Relaxed structures: Fm-3m CaF2(110) on Cmcm DyCl3(010)

3 cells of CaF2(110) on 2 of DyCl3(010), with [1-10] along [100]; the film is strained by +4.0% and −1.6% in the plane and −0.4% along its normal. The learned potential PET-MAD placed the film on the substrate, for up to three pairs of terminations. DFT then relaxed up to 6 Å on each side of the interface, with the rest of the substrate held and the rest of the film rigid, and the same atoms of each slab alone.

The interface (30 Ca, 48 Cl, 16 Dy and 60 F atoms), relaxed in r2SCAN+rVV10:
154
Lattice="3.7769 0 0 0 16.9266 0 0 0 56" pbc="T T F"
Cl 1.888 2.116 7.371
Cl 1.888 10.579 7.371
Cl 0 4.809 8.104
Cl 0 7.885 8.103
Cl 0 13.272 8.104
Cl 0 16.348 8.103
Dy 0 2.116 9.217
Dy 0 10.579 9.217
Dy 1.887 6.348 9.436
Dy 1.887 14.811 9.436
Cl 1.889 0.564 10.526
Cl 1.889 3.667 10.527
Cl 1.889 9.027 10.526
Cl 1.889 12.131 10.527
Cl 0 6.349 11.283
Cl 0 14.812 11.283
Cl 0 2.116 13.291
Cl 0 10.579 13.291
Cl 1.888 4.795 14.019
Cl 1.888 7.9 14.019
Cl 1.888 13.258 14.019
Cl 1.888 16.363 14.019
Dy 1.888 2.116 15.146
Dy 1.888 10.579 15.146
Dy 0 6.348 15.307
Dy 0 14.811 15.307
Cl 0 0.564 16.434
Cl 0 3.668 16.434
Cl 0 9.027 16.434
Cl 0 12.131 16.434
Cl 1.888 6.348 17.163
Cl 1.888 14.811 17.163
Cl 1.888 2.116 19.19
Cl 1.888 10.579 19.19
Cl 0 4.795 19.918
Cl 0 7.9 19.918
Cl 0 13.258 19.918
Cl 0 16.363 19.918
Dy 0 2.116 21.046
Dy 0 10.579 21.046
Dy 1.888 6.348 21.207
Dy 1.888 14.811 21.207
Cl 1.888 0.564 22.334
Cl 1.888 3.668 22.334
Cl 1.888 9.027 22.334
Cl 1.888 12.131 22.334
Cl 0 6.348 23.062
Cl 0 14.811 23.062
Cl 3.77 2.078 25.09
Cl 3.769 10.612 25.088
Cl 1.869 4.772 25.721
Cl 1.868 7.916 25.721
Cl 1.879 13.251 25.897
Cl 1.879 16.366 25.897
Dy 1.883 2.127 26.946
Dy 1.882 10.563 26.944
Dy 3.751 6.344 26.957
Dy 3.753 14.809 27.205
Cl 3.764 3.693 28.19
Cl 3.764 8.996 28.187
Cl 0.004 0.598 28.318
Cl 0.003 12.092 28.316
Cl 1.852 6.344 28.796
Cl 1.847 14.808 29.021
F 3.028 2.027 31.354
F 3.076 5.014 31.446
F 3.075 7.678 31.446
F 3.028 10.665 31.353
F 3.053 13.318 31.429
F 3.052 16.301 31.428
Ca 1.148 0.69 31.569
Ca 1.179 6.346 31.632
Ca 1.148 12.002 31.569
Ca 3.05 3.516 33.23
Ca 3.05 9.175 33.229
Ca 3.048 14.809 33.249
F 1.154 2.106 33.323
F 1.153 10.585 33.323
F 1.16 13.405 33.348
F 1.16 16.214 33.347
F 1.169 4.913 33.373
F 1.169 7.778 33.372
F 3.045 2.115 35.212
F 3.052 4.929 35.228
F 3.052 7.762 35.228
F 3.045 10.576 35.212
F 3.047 13.402 35.223
F 3.047 16.215 35.223
Ca 1.158 0.703 35.252
Ca 1.163 6.346 35.265
Ca 1.158 11.988 35.252
F 1.16 2.109 37.13
Ca 3.048 3.524 37.13
F 1.159 4.94 37.13
F 1.16 7.751 37.13
Ca 3.048 9.167 37.13
F 1.159 10.582 37.13
F 1.16 13.393 37.13
Ca 3.048 14.809 37.13
F 1.159 16.224 37.13
Ca 1.159 0.703 39.041
F 3.048 2.119 39.041
F 3.048 4.93 39.04
Ca 1.159 6.346 39.041
F 3.048 7.761 39.041
F 3.048 10.572 39.04
Ca 1.159 11.988 39.041
F 3.048 13.403 39.041
F 3.048 16.215 39.04
F 1.16 2.109 40.951
Ca 3.048 3.524 40.951
F 1.159 4.94 40.951
F 1.16 7.751 40.951
Ca 3.048 9.167 40.951
F 1.159 10.582 40.951
F 1.16 13.393 40.951
Ca 3.048 14.809 40.951
F 1.159 16.224 40.951
Ca 1.159 0.703 42.861
F 3.048 2.119 42.862
F 3.048 4.93 42.861
Ca 1.159 6.346 42.861
F 3.048 7.761 42.862
F 3.048 10.572 42.861
Ca 1.159 11.988 42.861
F 3.048 13.403 42.862
F 3.048 16.215 42.861
Ca 3.047 3.524 44.742
Ca 3.047 9.166 44.742
Ca 3.047 14.809 44.742
F 1.16 2.108 44.781
F 1.16 4.939 44.78
F 1.16 7.751 44.781
F 1.16 10.582 44.78
F 1.16 13.393 44.781
F 1.16 16.224 44.78
F 3.05 2.108 46.655
F 3.051 4.941 46.654
F 3.05 7.75 46.655
F 3.051 10.583 46.654
F 3.05 13.392 46.655
F 3.051 16.226 46.654
Ca 1.161 0.703 46.774
Ca 1.161 6.345 46.774
Ca 1.161 11.988 46.774
Ca 3.05 3.524 48.406
Ca 3.05 9.166 48.406
Ca 3.05 14.809 48.406
F 1.162 2.206 48.613
F 1.163 4.844 48.606
F 1.162 7.849 48.613
F 1.163 10.486 48.606
F 1.162 13.491 48.613
F 1.163 16.128 48.606

The strained slab of Fm-3m CaF2(110) alone (30 Ca and 60 F atoms), relaxed in r2SCAN+rVV10:
90
Lattice="3.7769 0 0 0 16.9266 0 0 0 30.24" pbc="T T F"
F 3.045 2.028 6.527
F 3.045 5.023 6.526
F 3.045 7.67 6.527
F 3.045 10.665 6.526
F 3.045 13.312 6.527
F 3.045 16.308 6.526
Ca 1.156 0.704 6.711
Ca 1.156 6.346 6.711
Ca 1.156 11.988 6.711
Ca 3.044 3.525 8.352
Ca 3.044 9.167 8.351
Ca 3.044 14.809 8.352
F 1.156 2.121 8.467
F 1.156 4.93 8.466
F 1.156 7.763 8.467
F 1.156 10.572 8.466
F 1.156 13.405 8.467
F 1.156 16.214 8.466
F 3.043 2.117 10.342
F 3.043 4.93 10.342
F 3.043 7.759 10.341
F 3.043 10.572 10.342
F 3.043 13.402 10.341
F 3.043 16.214 10.342
Ca 1.155 0.703 10.38
Ca 1.155 6.345 10.38
Ca 1.155 11.987 10.38
F 1.154 2.108 12.255
Ca 3.042 3.524 12.255
F 1.154 4.939 12.255
F 1.154 7.75 12.255
Ca 3.042 9.166 12.255
F 1.154 10.581 12.255
F 1.154 13.393 12.255
Ca 3.042 14.808 12.255
F 1.154 16.224 12.255
Ca 1.154 0.703 14.165
F 3.042 2.118 14.166
F 3.043 4.929 14.165
Ca 1.154 6.345 14.165
F 3.042 7.76 14.166
F 3.043 10.572 14.165
Ca 1.154 11.987 14.165
F 3.042 13.403 14.166
F 3.043 16.214 14.165
F 1.154 2.108 16.076
Ca 3.042 3.524 16.076
F 1.154 4.939 16.076
F 1.154 7.75 16.076
Ca 3.042 9.166 16.076
F 1.154 10.581 16.076
F 1.154 13.393 16.076
Ca 3.042 14.808 16.076
F 1.154 16.224 16.076
Ca 1.154 0.703 17.986
F 3.042 2.118 17.987
F 3.043 4.929 17.986
Ca 1.154 6.345 17.986
F 3.042 7.76 17.987
F 3.043 10.572 17.986
Ca 1.154 11.987 17.986
F 3.042 13.403 17.987
F 3.043 16.214 17.986
F 1.155 2.108 19.905
Ca 3.042 3.523 19.867
F 1.155 4.939 19.905
F 1.155 7.75 19.905
Ca 3.042 9.166 19.867
F 1.155 10.581 19.905
F 1.155 13.392 19.905
Ca 3.042 14.808 19.867
F 1.155 16.223 19.905
F 3.045 2.107 21.78
F 3.046 4.941 21.779
F 3.045 7.75 21.78
F 3.046 10.583 21.779
F 3.045 13.392 21.78
F 3.046 16.225 21.779
Ca 1.156 0.702 21.899
Ca 1.156 6.345 21.899
Ca 1.156 11.987 21.899
Ca 3.045 3.523 23.531
Ca 3.045 9.166 23.531
Ca 3.045 14.808 23.531
F 1.156 2.206 23.738
F 1.157 4.843 23.731
F 1.156 7.848 23.738
F 1.157 10.485 23.731
F 1.156 13.49 23.738
F 1.157 16.127 23.731
